Relaxed structures: P-3m1 Sb2Te(0001) on P42/mnm SnO2(101)

7 cells of Sb2Te(0001) on 4 of SnO2(101), with [1-540] along [1-2-1]; the film is strained by +0.4% and −3.9% in the plane and +3.0% along its normal. The learned potential PET-MAD placed the film on the substrate, for up to three pairs of terminations. DFT then relaxed up to 6 Å on each side of the interface, with the rest of the substrate held and the rest of the film rigid, and the same atoms of each slab alone.

The interface (112 O, 42 Sb, 56 Sn and 21 Te atoms), relaxed in r2SCAN+rVV10:
231
Lattice="9.5039 5.7317 0 -9.5039 5.7317 0 0 0 50.4" pbc="T T F"
O 0.876 0.989 7.577
O -3.257 3.851 7.575
O 1.494 3.852 7.575
O 6.246 3.852 7.575
O -3.876 6.72 7.577
O 0.876 6.72 7.577
O 5.628 6.72 7.577
O 1.494 9.583 7.575
Sn -2.557 2.227 8.449
Sn 2.195 2.227 8.449
Sn -4.57 5.092 8.45
Sn 0.182 5.092 8.45
Sn 4.934 5.092 8.45
Sn -2.557 7.959 8.449
Sn 2.195 7.959 8.449
Sn 0.182 10.824 8.45
O -0.911 3.379 9.15
O 3.84 3.379 9.15
O -6.218 6.245 9.147
O -1.466 6.245 9.147
O 3.286 6.245 9.147
O 8.038 6.245 9.147
O -0.912 9.11 9.15
O 3.84 9.11 9.15
O -3.297 2.027 10.33
O 1.455 2.027 10.33
O -3.832 4.892 10.331
O 0.92 4.892 10.331
O 5.672 4.892 10.331
O -3.297 7.759 10.33
O 1.455 7.759 10.33
O 0.92 10.623 10.331
Sn -4.784 3.222 11.057
Sn -0.032 3.222 11.057
Sn 4.72 3.222 11.057
Sn -7.097 6.088 11.056
Sn -2.345 6.088 11.056
Sn 2.407 6.088 11.056
Sn 7.159 6.088 11.056
Sn -0.032 8.953 11.057
O -0.927 1.568 11.877
O -6.204 4.433 11.875
O -1.452 4.433 11.875
O 3.3 4.433 11.875
O -5.679 7.3 11.877
O -0.927 7.3 11.877
O 3.825 7.299 11.877
O -1.452 10.165 11.875
O -3.828 3.098 12.905
O 0.924 3.098 12.905
O -8.052 5.964 12.905
O -3.299 5.964 12.905
O 1.452 5.964 12.905
O 6.204 5.964 12.905
O -3.828 8.829 12.905
O 0.924 8.829 12.905
Sn 0 1.436 13.717
Sn -7.128 4.302 13.717
Sn -2.376 4.302 13.717
Sn 2.376 4.302 13.717
Sn 7.128 4.302 13.717
Sn -4.752 7.168 13.717
Sn 0 7.168 13.717
Sn 4.752 7.168 13.717
O -1.452 2.64 14.529
O 3.3 2.64 14.529
O -5.675 5.506 14.529
O -0.924 5.506 14.529
O 3.828 5.506 14.529
O 8.58 5.506 14.529
O -1.452 8.372 14.529
O 3.299 8.372 14.529
O 0.924 1.306 15.562
O -3.3 4.172 15.562
O 1.452 4.172 15.562
O 6.204 4.172 15.562
O -3.828 7.037 15.562
O 0.924 7.037 15.562
O 5.675 7.037 15.562
O 1.452 9.903 15.562
Sn -2.376 2.51 16.374
Sn 2.376 2.51 16.374
Sn -4.752 5.376 16.374
Sn 0 5.376 16.374
Sn 4.752 5.376 16.374
Sn -2.376 8.242 16.374
Sn 2.376 8.242 16.374
Sn 0 11.107 16.374
O -5.676 3.714 17.186
O -0.924 3.714 17.186
O 3.828 3.714 17.186
O -6.204 6.58 17.186
O -1.452 6.58 17.186
O 3.3 6.58 17.186
O 8.052 6.58 17.186
O -0.923 9.446 17.186
O -3.299 2.38 18.218
O 1.452 2.38 18.218
O -8.58 5.246 18.218
O -3.828 5.246 18.218
O 0.923 5.246 18.218
O 5.676 5.246 18.218
O -3.3 8.111 18.218
O 1.452 8.111 18.218
Sn -4.752 3.584 19.031
Sn 0 3.584 19.031
Sn 4.752 3.584 19.031
Sn -7.128 6.45 19.031
Sn -2.376 6.45 19.031
Sn 2.376 6.45 19.031
Sn 7.128 6.45 19.031
Sn 0 9.316 19.031
O -0.924 1.922 19.843
O -6.204 4.788 19.843
O -1.452 4.788 19.843
O 3.3 4.788 19.843
O -5.676 7.654 19.843
O -0.923 7.654 19.843
O 3.828 7.654 19.843
O -1.452 10.52 19.843
O 5.683 3.449 20.879
O -3.828 3.458 20.871
O 0.913 3.452 20.878
O -8.042 6.318 20.878
O -3.288 6.314 20.882
O 1.45 6.321 20.874
O 6.213 6.316 20.876
O 0.923 9.188 20.882
Sn 0.008 1.779 21.669
Sn -2.391 4.648 21.691
Sn 7.12 4.648 21.681
Sn -7.137 4.651 21.695
Sn 2.341 4.655 21.668
Sn -4.718 7.51 21.682
Sn 0.029 7.528 21.695
Sn 4.773 7.529 21.667
O 3.319 3.002 22.421
O 3.825 5.843 22.404
O 8.598 5.831 22.437
O -1.449 2.983 22.457
O -0.912 5.849 22.45
O -5.677 5.864 22.472
O -1.441 8.719 22.478
O 3.307 8.71 22.465
O 0.908 1.652 23.542
O 5.668 7.357 23.538
O -3.282 4.508 23.581
O 1.48 4.494 23.598
O 6.249 4.519 23.596
O -3.856 7.39 23.597
O 0.932 7.358 23.598
O 1.502 10.245 23.591
Sn 2.501 2.764 24.242
Sn 4.642 5.652 24.228
Sn -2.276 2.768 24.312
Sn -0.125 5.649 24.305
Sn -4.868 5.666 24.337
Sn -2.247 8.526 24.337
Sn 2.53 8.509 24.35
Sn -0.08 11.403 24.291
O -1.469 1.136 25.137
O 3.878 4.012 25.144
O -5.614 4.029 25.206
O -0.941 4.021 25.201
O -6.284 6.924 25.193
O -1.474 6.896 25.195
O 3.358 6.852 25.177
O -0.801 9.776 25.206
Sb 0.704 1.302 27.272
Sb -3.448 2.224 27.285
Sb -2.134 9.48 27.302
Sb 3.4 4.605 27.411
Sb -0.544 5.424 27.386
Sb -4.671 6.252 27.381
Sb 1.958 8.709 27.385
Sb 7.871 6.245 28.739
Sb -7.004 5.416 28.824
Sb -2.87 4.581 28.864
Sb 3.81 7.129 28.911
Sb -0.319 7.91 28.91
Sb 1.128 3.685 28.973
Sb -4.349 8.666 28.995
Sb 2.917 2.016 31.326
Sb -1.144 2.834 31.314
Sb -5.23 3.644 31.308
Sb 5.628 5.292 31.329
Sb 1.557 6.114 31.318
Sb -2.529 6.94 31.33
Sb 0.196 10.212 31.319
Sb 0.632 1.178 32.875
Sb 3.348 4.453 32.875
Sb -0.726 5.272 32.875
Sb -4.799 6.09 32.875
Sb 6.063 7.728 32.875
Sb 1.99 8.547 32.875
Sb -2.083 9.366 32.875
Te 1.117 3.687 35.55
Te -2.956 4.506 35.55
Te -7.029 5.324 35.55
Te 7.906 6.143 35.55
Te 3.833 6.962 35.55
Te -0.241 7.781 35.55
Te -4.314 8.6 35.55
Sb 2.915 2.036 37.276
Sb -1.158 2.854 37.276
Sb -5.231 3.673 37.276
Sb 5.63 5.311 37.276
Sb 1.557 6.13 37.276
Sb -2.516 6.948 37.276
Sb 0.2 10.224 37.276
Te 0.624 1.165 39.233
Te 3.339 4.44 39.233
Te -0.734 5.259 39.233
Te -4.807 6.077 39.233
Te 6.055 7.715 39.233
Te 1.982 8.534 39.233
Te -2.092 9.353 39.233
Sb 1.057 3.579 41.231
Sb -3.016 4.398 41.231
Sb -7.089 5.217 41.231
Sb 7.845 6.036 41.231
Sb 3.772 6.855 41.231
Sb -0.301 7.673 41.231
Sb -4.374 8.492 41.231
Te 2.846 1.915 42.94
Te -1.227 2.734 42.94
Te -5.3 3.553 42.94
Te 5.561 5.19 42.94
Te 1.488 6.009 42.94
Te -2.585 6.828 42.94
Te 0.131 10.103 42.94

The strained slab of P-3m1 Sb2Te(0001) alone (42 Sb and 21 Te atoms), relaxed in r2SCAN+rVV10:
63
Lattice="9.5039 5.7317 0 -9.5039 5.7317 0 0 0 28.8" pbc="T T F"
Sb 0.723 1.249 6.639
Sb -3.35 2.068 6.639
Sb 3.438 4.524 6.639
Sb -0.635 5.343 6.639
Sb -4.708 6.162 6.639
Sb 2.081 8.619 6.639
Sb -1.993 9.437 6.639
Sb 1.157 3.681 8.189
Sb -2.916 4.5 8.189
Sb -6.989 5.318 8.189
Sb 7.946 6.137 8.189
Sb 3.873 6.956 8.189
Sb -0.2 7.775 8.189
Sb -4.274 8.594 8.189
Sb 2.94 1.99 10.551
Sb -1.133 2.809 10.551
Sb -5.206 3.628 10.551
Sb 5.656 5.265 10.551
Sb 1.583 6.084 10.551
Sb -2.491 6.903 10.551
Sb 0.225 10.178 10.551
Sb 0.658 1.142 12.096
Sb 3.374 4.418 12.096
Sb -0.699 5.236 12.096
Sb -4.772 6.055 12.096
Sb 6.089 7.693 12.096
Sb 2.016 8.512 12.096
Sb -2.057 9.33 12.096
Te 1.143 3.652 14.772
Te -2.93 4.471 14.772
Te -7.003 5.289 14.772
Te 7.932 6.108 14.772
Te 3.859 6.927 14.772
Te -0.214 7.746 14.772
Te -4.288 8.565 14.772
Sb 2.941 2 16.498
Sb -1.132 2.819 16.498
Sb -5.205 3.638 16.498
Sb 5.657 5.276 16.498
Sb 1.583 6.094 16.498
Sb -2.49 6.913 16.498
Sb 0.226 10.188 16.498
Te 0.65 1.129 18.455
Te 3.365 4.405 18.455
Te -0.708 5.223 18.455
Te -4.781 6.042 18.455
Te 6.081 7.68 18.455
Te 2.008 8.499 18.455
Te -2.065 9.318 18.455
Sb 1.083 3.544 20.453
Sb -2.99 4.363 20.453
Sb -7.063 5.182 20.453
Sb 7.872 6.001 20.453
Sb 3.798 6.819 20.453
Sb -0.275 7.638 20.453
Sb -4.348 8.457 20.453
Te 2.872 1.88 22.161
Te -1.201 2.699 22.161
Te -5.274 3.518 22.161
Te 5.588 5.155 22.161
Te 1.514 5.974 22.161
Te -2.559 6.793 22.161
Te 0.157 10.068 22.161

The interface (112 O, 42 Sb, 56 Sn and 21 Te atoms), relaxed in r2SCAN+rVV10:
231
Lattice="9.5039 5.7317 0 -9.5039 5.7317 0 0 0 50.4" pbc="T T F"
O 0.876 0.989 7.372
O -3.257 3.851 7.37
O 1.494 3.852 7.37
O 6.246 3.852 7.37
O -3.876 6.72 7.372
O 0.876 6.72 7.372
O 5.628 6.72 7.372
O 1.494 9.583 7.37
Sn -2.557 2.227 8.244
Sn 2.195 2.227 8.244
Sn -4.57 5.092 8.244
Sn 0.182 5.092 8.244
Sn 4.934 5.092 8.244
Sn -2.557 7.959 8.244
Sn 2.195 7.959 8.244
Sn 0.182 10.824 8.244
O -0.911 3.379 8.945
O 3.84 3.379 8.945
O -6.218 6.245 8.942
O -1.466 6.245 8.942
O 3.286 6.245 8.942
O 8.038 6.245 8.942
O -0.912 9.11 8.945
O 3.84 9.11 8.945
O -3.297 2.027 10.125
O 1.455 2.027 10.125
O -3.832 4.892 10.126
O 0.92 4.892 10.126
O 5.672 4.892 10.126
O -3.297 7.759 10.125
O 1.455 7.759 10.125
O 0.92 10.623 10.126
Sn -4.784 3.222 10.852
Sn -0.032 3.222 10.852
Sn 4.72 3.222 10.852
Sn -7.097 6.088 10.851
Sn -2.345 6.088 10.851
Sn 2.407 6.088 10.851
Sn 7.159 6.088 10.851
Sn -0.032 8.953 10.852
O -0.927 1.568 11.672
O -6.204 4.433 11.67
O -1.452 4.433 11.67
O 3.3 4.433 11.67
O -5.679 7.3 11.672
O -0.927 7.3 11.672
O 3.825 7.299 11.672
O -1.452 10.165 11.67
O -3.828 3.098 12.699
O 0.924 3.098 12.699
O -8.052 5.964 12.699
O -3.299 5.964 12.699
O 1.452 5.964 12.699
O 6.204 5.964 12.699
O -3.828 8.829 12.699
O 0.924 8.829 12.699
Sn 0 1.436 13.511
Sn -7.128 4.302 13.511
Sn -2.376 4.302 13.511
Sn 2.376 4.302 13.511
Sn 7.128 4.302 13.511
Sn -4.752 7.168 13.511
Sn 0 7.168 13.511
Sn 4.752 7.168 13.511
O -1.452 2.64 14.324
O 3.3 2.64 14.324
O -5.675 5.506 14.324
O -0.924 5.506 14.324
O 3.828 5.506 14.324
O 8.58 5.506 14.324
O -1.452 8.372 14.324
O 3.299 8.372 14.324
O 0.924 1.306 15.356
O -3.3 4.172 15.356
O 1.452 4.172 15.356
O 6.204 4.172 15.356
O -3.828 7.037 15.356
O 0.924 7.037 15.356
O 5.675 7.037 15.356
O 1.452 9.903 15.356
Sn -2.376 2.51 16.169
Sn 2.376 2.51 16.169
Sn -4.752 5.376 16.169
Sn 0 5.376 16.169
Sn 4.752 5.376 16.169
Sn -2.376 8.242 16.169
Sn 2.376 8.242 16.169
Sn 0 11.107 16.169
O -5.676 3.714 16.981
O -0.924 3.714 16.981
O 3.828 3.714 16.981
O -6.204 6.58 16.981
O -1.452 6.58 16.981
O 3.3 6.58 16.981
O 8.052 6.58 16.981
O -0.923 9.446 16.981
O -3.299 2.38 18.013
O 1.452 2.38 18.013
O -8.58 5.246 18.013
O -3.828 5.246 18.013
O 0.923 5.246 18.013
O 5.676 5.246 18.013
O -3.3 8.111 18.013
O 1.452 8.111 18.013
Sn -4.752 3.584 18.826
Sn 0 3.584 18.826
Sn 4.752 3.584 18.826
Sn -7.128 6.45 18.826
Sn -2.376 6.45 18.826
Sn 2.376 6.45 18.826
Sn 7.128 6.45 18.826
Sn 0 9.316 18.826
O -0.924 1.922 19.638
O -6.204 4.788 19.638
O -1.452 4.788 19.638
O 3.3 4.788 19.638
O -5.676 7.654 19.638
O -0.923 7.654 19.638
O 3.828 7.654 19.638
O -1.452 10.52 19.638
O -3.832 3.459 20.677
O 0.912 3.462 20.676
O 5.668 3.459 20.676
O -8.047 6.324 20.675
O -3.292 6.321 20.679
O 1.458 6.324 20.677
O 6.206 6.327 20.673
O 0.925 9.188 20.677
Sn 0.017 1.797 21.475
Sn -7.146 4.658 21.483
Sn -2.399 4.653 21.49
Sn 2.347 4.657 21.477
Sn 7.1 4.662 21.47
Sn -4.728 7.52 21.475
Sn 0.034 7.525 21.483
Sn 4.779 7.532 21.484
O 3.297 2.991 22.223
O -5.67 5.854 22.235
O -0.922 5.86 22.237
O 3.826 5.856 22.222
O 8.579 5.852 22.219
O -1.452 8.723 22.215
O -1.451 2.99 22.261
O 3.304 8.721 22.256
O 0.902 1.649 23.37
O -3.275 4.518 23.402
O 1.469 4.514 23.399
O 6.233 4.517 23.396
O -3.86 7.393 23.391
O 0.908 7.376 23.413
O 5.673 7.363 23.392
O 1.491 10.254 23.396
Sn -2.227 2.79 24.141
Sn 2.514 2.789 24.08
Sn -4.896 5.671 24.102
Sn -0.162 5.662 24.1
Sn 4.599 5.655 24.072
Sn 9.368 5.663 24.068
Sn -2.225 8.534 24.068
Sn 2.535 8.537 24.131
O 3.869 4.019 24.95
O -0.842 9.749 24.928
O -1.441 1.156 24.988
O -5.615 4.054 24.996
O -0.894 4.051 25.007
O -6.276 6.897 24.957
O -1.525 6.916 24.961
O 3.308 6.907 24.987
Te 0.787 2.05 27.373
Te -3.354 2.837 27.355
Te -4.6 6.899 27.417
Te 2.017 9.343 27.369
Te -2.063 10.193 27.442
Te 3.475 5.287 27.521
Te -0.519 6.063 27.496
Sb -1.563 1.206 29.061
Sb -2.913 5.274 29.133
Sb -6.968 6.139 29.052
Sb 3.841 7.708 29.098
Sb -0.196 8.547 29.095
Sb 5.271 3.672 29.209
Sb 1.183 4.451 29.218
Te 5.693 6.051 31.118
Te 1.62 6.867 31.142
Te 0.261 10.958 31.142
Te 2.974 2.688 31.205
Te -1.09 3.543 31.188
Te -5.16 4.413 31.18
Te -2.455 7.633 31.192
Sb 0.683 1.873 33.126
Sb -3.39 2.692 33.126
Sb 3.398 5.149 33.126
Sb -0.675 5.967 33.126
Sb -4.748 6.786 33.126
Sb 2.04 9.243 33.126
Sb -2.033 10.061 33.126
Te -1.591 1.044 34.852
Te 5.198 3.5 34.852
Te 1.125 4.319 34.852
Te -2.948 5.138 34.852
Te -7.021 5.957 34.852
Te 3.84 7.594 34.852
Te -0.233 8.413 34.852
Sb 2.962 2.734 37.524
Sb -1.111 3.553 37.524
Sb -5.184 4.372 37.524
Sb 5.678 6.01 37.524
Sb 1.605 6.828 37.524
Sb -2.468 7.647 37.524
Sb 0.247 10.922 37.524
Sb 0.68 1.887 39.071
Sb -3.393 2.706 39.071
Sb 3.396 5.162 39.071
Sb -0.677 5.981 39.071
Sb -4.75 6.8 39.071
Sb 2.038 9.257 39.071
Sb -2.035 10.075 39.071
Sb -1.609 1.019 41.425
Sb 5.18 3.475 41.425
Sb 1.107 4.294 41.425
Sb -2.966 5.113 41.425
Sb -7.04 5.932 41.425
Sb 3.822 7.57 41.425
Sb -0.251 8.388 41.425
Sb 2.897 2.628 42.973
Sb -1.176 3.447 42.973
Sb -5.249 4.266 42.973
Sb 5.612 5.904 42.973
Sb 1.539 6.722 42.973
Sb -2.534 7.541 42.973
Sb 0.181 10.816 42.973

The strained slab of P-3m1 Sb2Te(0001) alone (42 Sb and 21 Te atoms), relaxed in r2SCAN+rVV10:
63
Lattice="9.5039 5.7317 0 -9.5039 5.7317 0 0 0 28.8" pbc="T T F"
Te 0.747 2 6.636
Te -3.326 2.819 6.636
Te 3.462 5.276 6.636
Te -0.611 6.094 6.636
Te -4.684 6.913 6.636
Te 2.105 9.37 6.636
Te -1.968 10.189 6.635
Sb -1.531 1.177 8.335
Sb 5.257 3.634 8.334
Sb 1.184 4.453 8.334
Sb -2.889 5.272 8.334
Sb -6.962 6.09 8.334
Sb 3.899 7.728 8.334
Sb -0.174 8.547 8.334
Te 2.964 2.757 10.336
Te -1.109 3.576 10.336
Te -5.182 4.394 10.337
Te 5.679 6.032 10.337
Te 1.606 6.851 10.337
Te -2.467 7.67 10.337
Te 0.249 10.944 10.337
Sb 0.669 1.886 12.312
Sb -3.404 2.704 12.312
Sb 3.385 5.161 12.312
Sb -0.688 5.98 12.312
Sb -4.761 6.798 12.312
Sb 2.027 9.255 12.312
Sb -2.046 10.074 12.312
Te -1.604 1.056 14.039
Te 5.185 3.512 14.039
Te 1.112 4.331 14.039
Te -2.961 5.15 14.039
Te -7.035 5.969 14.039
Te 3.827 7.607 14.039
Te -0.246 8.425 14.039
Sb 2.949 2.747 16.711
Sb -1.124 3.565 16.711
Sb -5.197 4.384 16.711
Sb 5.665 6.022 16.711
Sb 1.592 6.841 16.711
Sb -2.482 7.66 16.711
Sb 0.234 10.935 16.711
Sb 0.667 1.9 18.258
Sb -3.406 2.719 18.258
Sb 3.383 5.175 18.258
Sb -0.69 5.994 18.258
Sb -4.764 6.812 18.258
Sb 2.025 9.269 18.258
Sb -2.048 10.088 18.258
Sb -1.622 1.032 20.611
Sb 5.167 3.488 20.611
Sb 1.093 4.307 20.611
Sb -2.98 5.125 20.611
Sb -7.053 5.944 20.611
Sb 3.809 7.582 20.611
Sb -0.264 8.401 20.611
Sb 2.884 2.641 22.16
Sb -1.189 3.46 22.16
Sb -5.263 4.278 22.16
Sb 5.599 5.916 22.16
Sb 1.526 6.735 22.16
Sb -2.547 7.554 22.16
Sb 0.168 10.829 22.16
